Relaxed surfaces of SrBiZnH (P4/nmm)

Miller indices refer to the conventional cell with roughly a = 4.4 Å, c = 9.2 Å. A slab's termination, or an adsorbate's site, needn't be the most stable one. Unless it was free, the lattice is the bulk crystal's, which may come from another functional.

A (102) slab (8 Bi, 8 H, 8 Sr and 8 Zn atoms), relaxed in r2SCAN:
32
Lattice="4.4108 0 0 0 12.77 0 0 0 26.5621" pbc="T T F"
Bi 3.308 12.526 7.69
H 3.308 8.768 7.839
Zn 3.308 2.429 8.122
Sr 1.103 9.877 8.646
Bi 1.103 3.84 8.715
Sr 3.308 6.51 8.735
Zn 1.103 0.848 9.068
H 1.103 7.42 9.358
Zn 3.308 12.339 10.549
H 3.308 5.951 11.082
Bi 3.308 9.546 11.258
Sr 3.308 3.509 11.626
Bi 1.103 0.737 11.916
Sr 1.103 6.884 11.957
H 1.103 4.422 12.532
Zn 1.103 10.782 12.488
H 3.308 2.837 14.03
Zn 3.308 9.247 14.074
Sr 3.308 0.375 14.605
Bi 3.308 6.522 14.646
Sr 1.103 3.75 14.936
Bi 1.103 10.483 15.304
H 1.103 1.307 15.48
Zn 1.103 7.689 16.014
H 3.308 12.609 17.204
Zn 3.308 6.411 17.494
Sr 1.103 0.749 17.827
Bi 3.308 3.418 17.847
Sr 3.308 10.151 17.917
Zn 1.103 4.83 18.441
H 1.103 11.261 18.724
Bi 1.103 7.503 18.872

A (101) slab (6 Bi, 6 H, 6 Sr and 6 Zn atoms), relaxed in r2SCAN:
24
Lattice="4.4108 0 0 0 10.2327 0 0 0 26.8573" pbc="T T F"
Bi 3.308 1.284 7.495
Zn 1.103 2.294 8.614
H 3.308 7.724 8.589
Sr 1.103 9.017 8.996
Sr 3.308 5.815 10.053
Zn 3.308 1.754 10.269
H 1.103 6.887 10.423
Bi 1.103 3.414 11.136
Bi 3.308 9.516 11.707
Zn 1.103 0.882 12.401
H 3.308 5.992 12.487
Sr 1.103 7.136 13.047
Sr 3.308 3.824 13.811
H 1.103 4.967 14.37
Zn 3.308 10.077 14.457
Bi 1.103 1.444 15.15
Bi 3.308 7.546 15.721
H 3.308 4.073 16.434
Zn 1.103 9.205 16.588
Sr 1.103 5.144 16.805
Sr 3.308 1.942 17.861
Zn 3.308 8.665 18.243
H 1.103 3.236 18.268
Bi 1.103 9.675 19.362

A (103) slab (10 Bi, 10 H, 10 Sr and 10 Zn atoms), relaxed in r2SCAN with the first 16 atoms held:
40
Lattice="4.4108 0 0 0 16.1353 0 0 0 28.192" pbc="T T F"
H 3.308 4.379 11.658
Zn 1.103 12.447 11.658
Bi 1.103 15.256 11.83
Sr 3.308 1.859 11.9
Sr 1.103 5.091 12.678
Bi 3.308 7.829 12.748
H 1.103 2.571 12.92
Zn 3.308 10.638 12.92
H 3.308 0.762 14.182
Zn 1.103 8.83 14.182
Bi 1.103 11.639 14.354
Sr 3.308 14.377 14.424
Sr 1.103 1.474 15.202
Bi 3.308 4.212 15.272
Zn 3.308 7.021 15.444
H 1.103 15.089 15.444
Bi 3.308 15.047 7.564
Zn 3.308 1.492 8.321
Zn 1.103 15.963 9.059
Bi 1.103 2.853 9.155
H 3.308 7.831 9.206
Sr 3.308 5.412 9.502
Sr 1.103 8.779 10.182
Bi 3.308 11.517 10.221
Zn 3.308 14.335 10.24
H 1.103 6.252 10.381
Sr 3.308 10.619 16.713
H 3.308 13.13 16.814
Zn 1.103 4.978 16.859
Bi 1.103 7.941 16.914
Sr 1.103 13.947 17.549
Bi 3.308 0.367 17.958
Zn 3.308 3.347 18.006
H 1.103 11.492 18.067
Zn 1.103 1.592 18.822
Sr 3.308 6.756 19.237
H 3.308 9.55 19.233
Bi 1.103 4.147 19.616
Sr 1.103 9.982 19.921
H 1.103 7.682 20.356

A (100) slab (6 Bi, 6 H, 6 Sr and 6 Zn atoms), relaxed in r2SCAN:
24
Lattice="4.4108 0 0 0 9.2333 0 0 0 26.4269" pbc="T T F"
Bi 3.308 6.382 7.439
H 1.103 0.142 7.902
Sr 3.308 1.052 7.945
Zn 1.103 4.992 8.039
Bi 1.103 2.897 9.832
Zn 3.308 4.769 9.786
Sr 1.103 7.896 9.936
H 3.308 9.165 10.016
H 1.103 0.003 12.109
Sr 3.308 1.245 12.119
Zn 1.103 4.62 12.08
Bi 3.308 6.349 12.15
Bi 1.103 2.884 14.277
Zn 3.308 4.614 14.347
Sr 1.103 7.988 14.308
H 3.308 9.231 14.318
H 1.103 0.068 16.411
Sr 3.308 1.337 16.491
Zn 1.103 4.465 16.641
Bi 3.308 6.336 16.595
Zn 3.308 4.241 18.388
Sr 1.103 8.181 18.482
H 3.308 9.091 18.525
Bi 1.103 2.852 18.988
